Relaxed structures from a DFT study of the intrinsic stacking fault on (111) in a random zinc-blende Al0.5In0.5As alloy

They can include metastable forms and reference structures, such as a clean host or a free molecule. Learned potentials proposed many of the starting structures, and made any amorphous part.

The alloy (36 Al, 72 As and 36 In atoms), relaxed in r2SCAN:
144
Lattice="12.4909 -7.2116 0 0 14.4232 0 0 -2.4039 20.4238" pbc="T T T"
In 10.381 -6 0.38
Al 4.199 -2.441 0.42
Al 2.131 1.207 0.354
In 6.141 1.201 0.384
In 10.354 1.208 0.404
Al 8.254 4.856 0.356
In 0.006 12.062 0.36
Al 8.289 -2.444 0.504
In 0.063 4.813 0.455
Al 4.208 4.787 0.476
In 2.186 8.394 0.489
Al 6.29 8.396 0.476
As 2.161 1.277 2.835
As 8.161 4.889 2.831
As 4.176 -2.587 2.88
As 10.331 -5.898 3.004
As 8.446 -2.451 2.981
As 10.368 1.076 3.021
As 6.06 1.227 3.005
As 4.153 4.806 2.985
As 12.472 4.793 2.971
As 6.308 8.408 2.971
As 0.063 4.992 3.075
As 2.253 8.321 3.111
Al 8.312 -4.778 3.828
In 6.237 -1.261 3.828
In 2.143 -1.186 3.796
In 8.247 2.43 3.765
In 0.037 2.483 3.841
Al 4.102 2.451 3.815
Al 6.18 6.044 3.771
In 10.326 6.038 3.779
In 0.035 9.53 3.84
Al 4.263 9.543 3.809
Al 10.438 -1.235 3.866
Al 2.156 5.995 3.894
As 8.348 -4.65 6.31
As 4.002 2.341 6.304
As 6.129 6.073 6.262
As 4.322 9.515 6.293
As 10.523 -1.259 6.359
As 2.183 -1.176 6.428
As 8.256 2.395 6.366
As 2.122 5.98 6.386
As 10.406 6.035 6.378
As 0.027 9.454 6.443
As 6.112 -1.272 6.455
As 0.019 2.556 6.471
Al 6.253 -3.627 7.16
Al 10.415 -3.582 7.192
In 8.325 -0.071 7.228
Al 4.153 0.032 7.227
Al 2.099 3.633 7.242
In 6.127 3.627 7.24
In 10.406 3.574 7.231
Al 0.063 7.127 7.208
Al 4.136 7.2 7.176
In 8.272 7.284 7.237
In 2.175 10.738 7.217
In 0.033 0.063 7.28
As 6.223 -3.648 9.606
As 10.402 -3.713 9.664
As 4.165 0.135 9.706
As 2.221 3.57 9.724
As 4.056 7.132 9.678
As 0.081 7.247 9.683
As 8.215 0.065 9.846
As 10.303 3.693 9.821
As 2.077 10.677 9.835
As 0.043 0.127 9.904
As 6.239 3.663 9.893
As 8.422 7.159 9.878
Al 10.431 -5.995 10.627
In 4.167 -2.368 10.607
In 8.299 -2.443 10.636
Al 2.137 1.253 10.572
Al 6.194 1.268 10.595
In 0.03 4.781 10.601
Al 4.168 4.828 10.592
Al 2.089 8.346 10.636
In 6.196 8.367 10.63
In 10.423 1.23 10.663
Al 8.317 4.815 10.655
In 12.486 4.822 10.701
As 2.122 1.216 13.033
As 10.415 -5.873 13.103
As 6.235 1.182 13.053
As 8.497 4.753 13.118
As 4.166 4.968 13.072
As 4.14 -2.532 13.246
As 12.349 -2.292 13.247
As 2.052 8.391 13.167
As 8.251 -2.538 13.278
As 10.51 1.271 13.293
As 6.107 8.464 13.266
As 0.027 11.901 13.324
Al 10.365 -3.579 13.993
In 0.022 0.019 14.043
In 6.275 3.635 13.986
In 2.068 3.652 14.002
Al 4.101 7.247 13.993
In 8.316 7.223 14.013
Al 0 7.267 14.046
Al 2.088 10.753 14.038
Al 6.172 -3.638 14.077
In 4.167 -0.039 14.102
In 8.341 -0.011 14.07
Al 10.458 3.599 14.117
As 10.369 -3.622 16.443
As 6.086 -3.562 16.545
As 12.353 0.11 16.522
As 4.132 7.154 16.461
As 2.077 10.948 16.52
As 2.12 3.443 16.631
As 6.388 3.515 16.621
As 10.442 3.654 16.628
As 8.332 7.056 16.64
As 0.152 -0.036 16.688
As 8.299 0.134 16.712
As 4.213 -0.003 16.755
Al 4.104 -2.396 17.444
In 8.27 -2.399 17.434
Al 10.359 1.291 17.43
In 0.003 4.826 17.361
In 2.066 8.461 17.398
Al 0.032 12.035 17.404
In 10.439 -6.035 17.451
Al 2.158 1.146 17.515
Al 6.241 1.223 17.501
In 4.235 4.738 17.484
Al 8.358 4.74 17.458
In 6.225 8.391 17.482
As 4.044 -2.527 19.927
As 0.103 -2.292 19.882
As 10.278 1.294 19.911
As 8.23 4.771 19.936
As 2.234 1.159 19.994
As 6.227 1.297 19.972
As 0.037 4.854 19.967
As 2.203 8.442 20.012
As 10.317 -5.906 20.056
As 8.254 -2.558 20.053
As 4.326 4.723 20.116
As 6.251 8.37 20.14

The alloy (36 Al, 72 As and 36 In atoms), relaxed in r2SCAN:
144
Lattice="12.4909 -7.2116 0 0 14.4232 0 2.0818 1.2019 20.422" pbc="T T T"
Al 2.133 1.207 0.35
In 6.144 1.199 0.382
In 10.348 1.214 0.399
In 12.495 4.849 0.367
Al 8.253 4.855 0.353
In 10.381 8.429 0.391
Al 4.196 11.984 0.414
Al 8.296 -2.44 0.507
In 0.066 4.811 0.456
Al 4.206 4.787 0.48
In 2.193 8.406 0.495
Al 6.292 8.397 0.475
As 2.157 1.275 2.83
As 8.157 4.886 2.827
As 4.173 11.829 2.874
As 8.445 -2.451 2.984
As 10.367 1.073 3.018
As 6.063 1.224 3.003
As 4.149 4.801 2.988
As 12.472 4.789 2.975
As 6.306 8.405 2.973
As 10.326 8.519 3.015
As 12.554 -2.22 3.075
As 2.249 8.32 3.119
In 12.524 -4.727 3.834
In 6.23 -1.264 3.824
In 12.521 2.318 3.85
Al 4.101 2.444 3.808
In 8.252 2.431 3.763
Al 6.176 6.041 3.773
In 10.323 6.027 3.784
Al 4.262 9.54 3.814
Al 8.308 9.647 3.832
In 2.147 13.236 3.788
Al 10.437 -1.238 3.869
Al 2.155 5.992 3.901
As 4.002 2.336 6.295
As 6.129 6.07 6.266
As 4.324 9.516 6.299
As 8.343 9.783 6.314
As 6.104 -1.265 6.45
As 10.519 -1.258 6.364
As 8.274 2.41 6.363
As 2.122 5.976 6.396
As 10.413 6.027 6.384
As 2.195 13.253 6.416
As 12.504 -4.645 6.462
As 12.521 2.251 6.455
Al 10.41 -3.582 7.206
In 8.315 -0.058 7.204
Al 12.551 -0.081 7.206
Al 4.152 0.037 7.243
Al 2.1 3.619 7.237
In 6.128 3.612 7.225
Al 4.137 7.199 7.188
In 8.278 7.288 7.22
In 12.537 7.283 7.245
In 2.183 10.75 7.217
Al 6.247 10.808 7.167
In 10.415 3.575 7.282
As 6.213 10.787 9.614
As 10.398 -3.725 9.686
As 12.563 0.033 9.676
As 4.158 0.135 9.732
As 2.226 3.532 9.716
As 4.056 7.127 9.695
As 8.19 0.071 9.816
As 2.086 10.698 9.835
As 6.234 3.631 9.872
As 10.308 3.68 9.884
As 8.436 7.154 9.854
As 12.556 7.348 9.86
In 8.296 -2.422 10.622
In 12.543 -2.445 10.566
Al 2.131 1.232 10.633
Al 6.186 1.252 10.641
Al 4.169 4.796 10.56
Al 8.282 4.815 10.628
Al 2.074 8.366 10.614
In 6.217 8.368 10.605
Al 10.461 8.395 10.615
In 10.397 1.189 10.675
In 12.502 4.859 10.696
In 4.169 12.066 10.659
As 4.171 4.828 13.021
As 2.121 1.09 13.13
As 6.205 1.065 13.127
As 8.314 4.791 13.082
As 10.58 8.366 13.089
As 1.94 8.517 13.119
As 12.497 -2.29 13.199
As 6.238 8.566 13.228
As 8.202 -2.371 13.261
As 10.35 1.067 13.307
As 12.586 4.888 13.317
As 4.146 12.025 13.32
In 10.39 -3.611 14.046
Al 4.156 -0.014 14.025
Al 8.242 -0.031 14.034
Al 12.473 0.032 13.99
In 2.11 3.581 14.038
In 4.104 7.249 14.02
In 8.381 7.237 14.017
Al 2.07 10.852 14.034
In 6.226 3.549 14.058
In 10.42 3.598 14.091
Al 12.566 7.235 14.065
Al 6.204 10.868 14.057
As 12.465 -0.005 16.442
As 8.155 0.052 16.513
As 4.148 0.161 16.507
As 6.223 10.772 16.511
As 1.938 10.91 16.513
As 4.187 7.045 16.645
As 8.485 7.122 16.645
As 12.54 7.272 16.593
As 10.408 -3.761 16.664
As 2.237 3.556 16.681
As 6.292 3.604 16.723
As 10.382 3.743 16.725
In 12.528 -2.426 17.436
Al 2.11 1.221 17.419
Al 6.183 1.221 17.435
In 10.347 1.202 17.417
Al 12.447 4.905 17.414
In 2.084 8.433 17.394
In 4.133 12.086 17.377
In 8.312 -2.404 17.499
Al 4.24 4.744 17.508
Al 8.319 4.824 17.499
In 6.316 8.337 17.485
Al 10.457 8.346 17.467
As 6.128 1.081 19.918
As 2.181 1.313 19.892
As 12.361 4.907 19.899
As 10.32 8.378 19.941
As 12.403 -2.297 20.047
As 10.336 1.046 20.039
As 4.318 4.764 19.988
As 8.305 4.901 19.97
As 2.122 8.466 19.991
As 4.281 12.056 19.998
As 6.407 8.329 20.119
As 8.339 -2.44 20.15

The alloy (36 Al, 72 As and 36 In atoms), relaxed in r2SCAN:
144
Lattice="12.4909 -7.2116 0 0 14.4232 0 -2.0818 1.2019 20.4228" pbc="T T T"
Al 2.133 1.204 0.351
In 6.139 1.198 0.389
In 10.349 1.206 0.402
Al 8.25 4.856 0.36
In 10.377 8.427 0.382
In 0.01 12.048 0.354
Al 4.192 11.982 0.418
Al 8.289 -2.438 0.505
In 0.067 4.815 0.457
Al 4.208 4.782 0.478
In 2.181 8.406 0.489
Al 6.294 8.399 0.477
As 2.166 1.275 2.83
As 8.161 4.886 2.831
As 4.173 11.831 2.879
As 10.327 -5.902 3.006
As 8.445 -2.45 2.983
As 10.368 1.069 3.021
As 6.067 1.22 3.008
As 4.152 4.8 2.985
As 6.308 8.405 2.974
As -0.01 11.993 2.964
As 0.064 4.99 3.077
As 2.249 8.322 3.116
Al 8.308 -4.776 3.828
In 6.232 -1.268 3.834
In 2.144 -1.185 3.793
Al 4.109 2.446 3.81
In 8.253 2.431 3.764
In 0.036 2.478 3.831
Al 6.178 6.038 3.77
In 10.336 6.027 3.766
Al 4.262 9.541 3.815
Al 10.437 -1.241 3.874
Al 2.155 5.994 3.899
In 0.028 9.526 3.852
As 8.335 -4.643 6.308
As 4.014 2.343 6.295
As 6.126 6.064 6.259
As 4.317 9.519 6.302
As 10.514 -1.264 6.371
As 2.185 -1.159 6.423
As 8.267 2.41 6.365
As 2.117 5.98 6.394
As 10.421 6.029 6.364
As 6.103 -1.27 6.463
As 0.014 2.557 6.459
As 0.016 9.461 6.456
Al 10.408 -3.596 7.196
In 8.314 -0.055 7.215
Al 4.152 0.044 7.237
Al 2.103 3.618 7.221
Al 0.053 7.131 7.215
Al 4.139 7.197 7.177
In 8.284 7.278 7.189
In 2.168 10.756 7.205
Al 6.244 10.8 7.183
In 0.035 0.07 7.277
In 6.137 3.619 7.253
In 10.405 3.586 7.274
As 6.222 10.774 9.637
As 10.4 -3.75 9.67
As 4.16 0.15 9.722
As 2.239 3.526 9.692
As 4.075 7.119 9.679
As 0.072 7.246 9.69
As 8.195 0.084 9.828
As 8.45 7.139 9.815
As 2.069 10.702 9.819
As 0.046 0.128 9.902
As 6.251 3.646 9.911
As 10.298 3.701 9.873
In 0.056 4.745 10.518
In 8.322 -2.419 10.603
In 4.158 -2.35 10.613
Al 2.125 1.235 10.624
Al 4.164 4.795 10.565
In 6.248 8.334 10.595
Al 2.103 8.365 10.578
Al 10.427 8.384 10.65
In 10.4 1.223 10.678
Al 6.183 1.259 10.659
Al 8.301 4.842 10.686
In -0.003 12.052 10.739
As 4.146 4.803 13.029
As 2.067 1.074 13.114
As 0.017 4.802 13.136
As 10.428 8.296 13.147
As 2.098 8.547 13.064
As 8.342 -2.288 13.228
As 6.174 1.089 13.151
As 8.414 4.89 13.169
As 6.404 8.366 13.215
As 10.291 1.313 13.313
As 4.053 12.079 13.254
As -0.019 12.016 13.378
Al 4.1 -0.007 14.02
Al 8.27 0.047 13.983
In 6.262 3.606 14.023
In 4.185 7.226 14.024
In 0.007 7.254 14.044
Al 2.061 10.837 14.006
Al 0.003 14.419 14.013
In 6.226 -3.587 14.074
In 10.423 -3.648 14.084
In 2.102 3.539 14.08
Al 10.367 3.677 14.061
Al 8.399 7.2 14.074
As 8.264 -0.002 16.437
As 3.998 0.057 16.501
As -0.009 0.173 16.498
As 10.246 3.726 16.532
As 2.066 10.752 16.473
As 4.3 7.117 16.649
As 8.377 7.258 16.6
As 10.554 -3.654 16.718
As 2.139 3.6 16.738
As 6.219 3.747 16.674
As 0.037 7.056 16.667
As 6.239 10.665 16.686
In -0.017 12.088 17.349
Al 10.438 -5.998 17.428
Al 2.027 1.218 17.435
In 6.17 1.221 17.425
In 10.393 1.227 17.361
Al 8.265 4.905 17.433
In 8.352 -2.415 17.451
Al 0.082 4.746 17.511
Al 4.164 4.819 17.497
In 2.155 8.346 17.517
Al 6.286 8.338 17.456
In 4.136 12.02 17.49
As 1.964 1.076 19.919
As -1.983 1.305 19.898
As 8.187 4.901 19.912
As 6.151 8.374 19.934
As 6.166 1.051 20.043
As 10.443 1.252 19.968
As 0.154 4.761 19.991
As 4.146 4.897 19.969
As 0.124 12.051 19.977
As 8.237 -2.293 20.058
As 2.242 8.331 20.141
As 4.168 11.984 20.146

The alloy (36 Al, 72 As and 36 In atoms), relaxed in r2SCAN:
144
Lattice="12.4909 -7.2116 0 0 14.4232 0 2.0818 1.2019 20.4221" pbc="T T T"
In 12.488 4.833 0.347
Al 2.13 1.207 0.371
In 6.152 1.209 0.384
In 10.359 1.215 0.41
In 0.057 4.801 0.445
Al 8.248 4.85 0.352
In 10.363 8.419 0.405
Al 4.198 11.984 0.421
Al 8.297 -2.434 0.506
Al 4.204 4.781 0.459
In 2.189 8.407 0.515
Al 6.277 8.396 0.467
As 2.16 1.278 2.846
As 8.159 4.884 2.824
As 4.176 11.83 2.881
As 8.448 -2.448 2.983
As 10.374 1.076 3.028
As 6.067 1.229 3.006
As 4.151 4.798 2.97
As 12.471 4.782 2.962
As 6.3 8.406 2.967
As 10.32 8.519 3.026
As 12.553 -2.226 3.066
As 2.253 8.322 3.134
In 12.521 -4.73 3.84
In 6.234 -1.26 3.827
Al 4.107 2.449 3.815
In 8.255 2.434 3.767
Al 6.173 6.039 3.76
In 10.326 6.023 3.779
Al 4.264 9.543 3.824
Al 8.3 9.65 3.83
In 2.141 13.233 3.788
Al 10.441 -1.24 3.87
In 12.524 2.32 3.865
Al 2.156 5.986 3.889
As 4.007 2.342 6.303
As 6.118 6.064 6.25
As 4.321 9.519 6.31
As 8.332 9.781 6.312
As 10.525 -1.266 6.366
As 8.27 2.41 6.366
As 2.119 5.968 6.383
As 10.408 6.023 6.378
As 2.187 13.254 6.419
As 12.5 -4.656 6.467
As 6.11 -1.264 6.454
As 12.519 2.248 6.469
Al 10.405 -3.593 7.201
In 8.327 -0.058 7.208
Al 12.558 -0.089 7.211
Al 4.153 0.038 7.232
Al 2.095 3.616 7.236
In 6.135 3.62 7.241
Al 4.129 7.194 7.174
In 8.266 7.28 7.198
In 2.178 10.755 7.23
Al 6.246 10.81 7.181
In 10.41 3.576 7.283
In 12.525 7.274 7.264
As 6.22 10.799 9.633
As 10.394 -3.742 9.678
As 12.589 0.022 9.684
As 4.171 0.146 9.716
As 2.219 3.533 9.717
As 4.052 7.12 9.675
As 8.227 0.086 9.819
As 8.411 7.149 9.829
As 2.091 10.711 9.85
As 6.251 3.65 9.896
As 10.313 3.688 9.882
As 12.539 7.338 9.883
In 12.526 -2.46 10.568
In 8.317 -2.409 10.613
Al 2.132 1.226 10.604
Al 6.208 1.261 10.609
Al 4.164 4.795 10.554
Al 2.097 8.374 10.611
In 6.2 8.362 10.584
Al 10.42 8.375 10.606
In 10.44 1.204 10.672
Al 8.306 4.831 10.655
In 12.498 4.849 10.726
In 4.172 12.088 10.659
As 4.131 4.793 13.005
As 2.087 1.06 13.075
As 6.265 1.095 13.07
As 8.434 4.858 13.115
As 10.368 8.272 13.072
As 2.074 8.563 13.111
As 12.374 -2.393 13.197
As 8.314 -2.277 13.243
As 6.102 8.508 13.196
As 10.568 1.163 13.298
As 4.165 12.075 13.316
As 12.501 4.824 13.355
In 12.466 -4.895 14.031
Al 6.245 -1.172 14.028
Al 10.396 -1.186 14.01
In 4.165 2.362 14.02
In 8.347 2.391 14.047
Al 12.535 2.452 14.05
In 6.234 6.009 14.007
Al 10.417 5.996 14.047
In 2.067 6.062 14.005
In 8.325 9.632 14.025
Al 4.116 9.688 13.984
Al 2.071 13.221 14.074
As 4.235 9.638 16.442
As 10.439 -1.196 16.455
As 6.28 -1.035 16.499
As 12.49 2.559 16.524
As 2.239 5.926 16.634
As 6.237 5.851 16.639
As 10.336 6 16.557
As 8.464 9.549 16.642
As 1.952 13.321 16.567
As 12.483 -4.977 16.679
As 4.129 2.39 16.676
As 8.173 2.487 16.694
In 12.514 -2.449 17.431
In 10.378 1.236 17.418
Al 12.417 4.888 17.376
In 2.113 8.448 17.391
In 4.158 12.09 17.367
In 8.345 -2.384 17.493
Al 2.088 1.208 17.451
Al 6.179 1.231 17.463
Al 4.221 4.734 17.491
Al 8.311 4.827 17.454
In 6.292 8.342 17.472
Al 10.42 8.326 17.462
As 6.127 1.084 19.948
As 2.173 1.317 19.925
As 8.312 4.904 19.942
As 12.342 4.895 19.876
As 10.301 8.37 19.943
As 12.389 -2.313 20.047
As 10.346 1.058 20.046
As 4.313 4.753 19.98
As 2.131 8.465 19.996
As 4.288 12.048 19.996
As 8.342 -2.436 20.149
As 6.389 8.327 20.112

The alloy (36 Al, 72 As and 36 In atoms), relaxed in r2SCAN:
144
Lattice="12.4909 -7.2116 0 0 14.4232 0 -2.0818 1.2019 20.4212" pbc="T T T"
Al 2.128 1.211 0.36
In 6.142 1.204 0.412
In 10.368 1.204 0.406
In 0.059 4.803 0.447
Al 8.238 4.863 0.353
In 10.355 8.426 0.389
Al 4.2 11.98 0.407
In 0.01 12.05 0.374
Al 8.292 -2.441 0.501
Al 4.195 4.78 0.459
In 2.187 8.405 0.498
Al 6.276 8.405 0.479
As 2.161 1.282 2.839
As 8.155 4.89 2.827
As 4.179 11.831 2.871
As 10.317 -5.904 3.014
As 8.445 -2.453 2.978
As 10.375 1.072 3.026
As 6.067 1.23 3.028
As 4.145 4.8 2.97
As 6.297 8.409 2.973
As -0.013 11.998 2.982
As 0.059 4.985 3.066
As 2.25 8.324 3.122
Al 8.301 -4.775 3.829
In 6.236 -1.264 3.83
In 2.151 -1.183 3.79
In 8.26 2.437 3.77
In 0.029 2.479 3.836
Al 4.103 2.453 3.818
Al 6.169 6.04 3.762
In 10.325 6.026 3.78
Al 4.26 9.546 3.823
Al 10.437 -1.241 3.869
Al 2.152 5.99 3.885
In 0.032 9.53 3.863
As 8.337 -4.644 6.307
As 4.01 2.343 6.305
As 6.123 6.063 6.251
As 4.323 9.522 6.309
As 10.524 -1.266 6.365
As 2.192 -1.165 6.421
As 8.276 2.409 6.373
As 2.121 5.97 6.377
As 10.41 6.02 6.381
As 6.113 -1.265 6.457
As 0.013 2.554 6.464
As 0.027 9.461 6.466
Al 10.406 -3.594 7.194
In 8.327 -0.059 7.219
Al 4.157 0.039 7.237
Al 2.098 3.619 7.231
In 6.137 3.62 7.247
Al 0.068 7.125 7.203
Al 4.133 7.194 7.165
In 8.27 7.281 7.198
In 2.176 10.756 7.224
Al 6.252 10.809 7.179
In 0.034 0.061 7.265
In 10.412 3.576 7.299
As 6.231 10.799 9.631
As 10.39 -3.744 9.669
As 4.167 0.141 9.72
As 2.22 3.538 9.71
As 4.057 7.117 9.663
As 0.099 7.237 9.673
As 8.216 0.078 9.834
As 8.411 7.153 9.829
As 2.074 10.709 9.842
As 0.038 0.125 9.887
As 6.244 3.649 9.904
As 10.305 3.681 9.902
In 0.032 4.754 10.54
In 4.168 -2.354 10.635
In 8.329 -2.417 10.637
Al 2.124 1.231 10.591
Al 6.198 1.261 10.628
Al 4.162 4.8 10.563
Al 2.108 8.369 10.593
In 6.198 8.363 10.578
Al 10.416 8.382 10.616
In 10.438 1.186 10.676
Al 8.297 4.839 10.658
In -0.002 12.061 10.745
As 4.131 4.807 13.02
As 2.078 1.067 13.055
As 6.255 1.096 13.093
As 8.421 4.883 13.115
As 10.369 8.292 13.088
As 2.103 8.547 13.088
As -0.114 4.818 13.161
As 6.102 8.51 13.188
As 4.17 -2.38 13.283
As 8.342 -2.292 13.274
As 10.581 1.136 13.303
As 0.012 12.032 13.38
Al 2.105 -1.2 14.028
Al 6.239 -1.203 13.989
In -0.016 2.341 14.034
In 4.138 2.373 14.024
In 8.368 2.404 14.002
In 6.224 6.029 14.043
Al 10.409 6.014 14.049
In 2.044 6.06 14.008
Al 0.078 9.634 14.01
Al 4.123 9.671 14.011
Al 10.434 -1.211 14.063
In 8.309 9.613 14.074
As 6.277 -1.17 16.438
As 10.566 -1.301 16.533
As 2.12 -1.03 16.496
As 0.109 9.629 16.464
As 4.282 9.555 16.488
As 8.305 2.57 16.632
As 2.083 5.866 16.64
As 10.26 6.098 16.551
As -0.036 2.373 16.687
As 4.008 2.492 16.676
As 6.173 5.989 16.691
As 8.317 9.456 16.709
In 8.354 -2.427 17.416
In 10.453 1.214 17.356
Al 8.262 4.896 17.445
Al 6.224 8.358 17.441
In -0.008 12.095 17.352
In 4.186 -2.401 17.451
Al 2.022 1.231 17.463
In 6.189 1.238 17.453
Al 0.051 4.737 17.46
Al 4.13 4.816 17.485
In 2.165 8.352 17.484
Al 10.41 8.407 17.457
As 1.965 1.085 19.947
As -1.994 1.313 19.928
As 8.187 4.904 19.93
As 6.118 8.388 19.929
As 8.229 -2.302 20.034
As 0.142 4.757 19.957
As 4.138 4.895 19.965
As -2.027 8.453 19.969
As 0.121 12.05 19.985
As 6.171 1.057 20.072
As 2.238 8.329 20.118
As 4.178 11.981 20.118

The alloy (36 Al, 72 As and 36 In atoms), relaxed in r2SCAN:
144
Lattice="12.4909 -7.2116 0 0 14.4232 0 0 -2.4039 20.4216" pbc="T T T"
Al 2.129 1.205 0.338
Al 8.245 4.856 0.337
In 10.376 -6.01 0.413
Al 4.201 -2.423 0.421
In 6.134 1.206 0.399
In 10.359 1.207 0.428
In 0.066 4.793 0.445
In 12.486 4.863 0.352
Al 8.294 -2.434 0.493
Al 4.205 4.77 0.467
In 2.185 8.398 0.512
Al 6.288 8.399 0.483
As 2.157 1.275 2.824
As 8.152 4.887 2.814
As 4.178 -2.584 2.882
As 10.326 -5.91 3.032
As 8.451 -2.45 2.974
As 10.372 1.073 3.042
As 6.059 1.225 3.017
As 4.148 4.793 2.976
As 12.468 4.793 2.966
As 6.305 8.406 2.978
As 0.065 4.982 3.067
As 2.253 8.321 3.133
Al 8.306 -4.773 3.831
In 6.241 -1.265 3.829
In 2.142 -1.184 3.788
Al 4.097 2.446 3.816
In 8.249 2.437 3.762
In 0.036 2.479 3.844
Al 6.171 6.037 3.765
In 10.317 6.019 3.785
Al 4.265 9.547 3.821
Al 10.443 -1.246 3.872
Al 2.155 5.985 3.892
In 0.035 9.537 3.856
As 8.338 -4.64 6.313
As 4.001 2.345 6.304
As 6.118 6.065 6.257
As 4.325 9.523 6.309
As 10.528 -1.268 6.368
As 2.187 -1.162 6.416
As 8.27 2.416 6.363
As 2.12 5.968 6.384
As 10.402 6.025 6.383
As 6.114 -1.262 6.453
As 0.009 2.557 6.474
As 0.03 9.463 6.461
Al 6.252 -3.61 7.18
Al 10.404 -3.593 7.214
In 8.331 -0.055 7.2
Al 4.156 0.04 7.226
Al 2.092 3.619 7.248
In 6.132 3.618 7.244
Al 0.07 7.126 7.206
Al 4.127 7.196 7.174
In 8.264 7.284 7.209
In 2.18 10.759 7.216
In 0.031 0.061 7.265
In 10.413 3.577 7.28
As 6.232 -3.624 9.633
As 10.381 -3.748 9.694
As 4.174 0.142 9.707
As 2.207 3.532 9.732
As 4.041 7.112 9.675
As 0.101 7.233 9.679
As 8.229 0.085 9.81
As 8.401 7.147 9.842
As 2.092 10.711 9.834
As 0.04 0.115 9.885
As 6.245 3.638 9.9
As 10.316 3.686 9.879
Al 10.417 -6.058 10.624
In 8.316 -2.395 10.64
In 4.176 -2.34 10.637
Al 2.129 1.213 10.588
Al 6.213 1.248 10.613
In 0.017 4.756 10.576
Al 4.162 4.788 10.563
Al 8.304 4.822 10.649
Al 2.094 8.384 10.61
In 6.181 8.362 10.577
In 10.444 1.2 10.657
In 0.013 12.049 10.732
As 4.137 4.793 13.018
As 10.373 -6.16 13.095
As 2.092 1.035 13.05
As 6.278 1.075 13.077
As 8.439 4.847 13.104
As 2.068 8.589 13.112
As 12.347 -2.376 13.208
As 6.07 8.517 13.186
As 4.169 -2.353 13.286
As 8.307 -2.249 13.279
As 10.573 1.162 13.277
As 0.027 12.018 13.365
In 8.301 -4.787 13.975
In 0.005 2.323 13.996
In 4.166 2.339 13.982
In 8.362 2.38 14.038
In 6.252 6.023 13.992
Al 10.429 5.965 14.043
In 2.057 6.084 13.959
Al 4.101 9.71 14.011
Al 2.095 -1.223 14.071
Al 6.209 -1.181 14.077
Al 10.386 -1.153 14.07
Al 0.028 9.65 14.084
As 10.394 -1.042 16.54
As 10.392 5.857 16.542
As 4.181 9.77 16.487
As 8.366 -4.798 16.576
As 2.056 -1.201 16.572
As 6.1 -1.106 16.575
As 0.16 2.305 16.628
As 4.167 2.261 16.622
As 12.369 2.479 16.576
As 6.376 5.943 16.616
As 2.179 6.037 16.571
As 8.263 2.392 16.688
In 10.453 -6.084 17.448
Al 4.104 -2.362 17.398
In 8.276 -2.341 17.434
Al 10.35 1.273 17.42
In 0.019 4.829 17.386
Al 8.349 4.753 17.448
In 2.079 8.5 17.425
Al 0.001 12.041 17.372
Al 2.153 1.124 17.464
Al 6.217 1.204 17.458
In 4.242 4.727 17.515
In 6.242 8.424 17.498
As 4.047 -2.514 19.899
As 0.088 -2.275 19.864
As 6.223 1.286 19.944
As 10.271 1.285 19.91
As 8.229 4.782 19.934
As 2.237 1.146 19.958
As 0.041 4.849 19.995
As 2.203 8.453 20.04
As 10.315 -5.928 20.059
As 8.251 -2.534 20.058
As 4.321 4.713 20.145
As 6.25 8.379 20.155
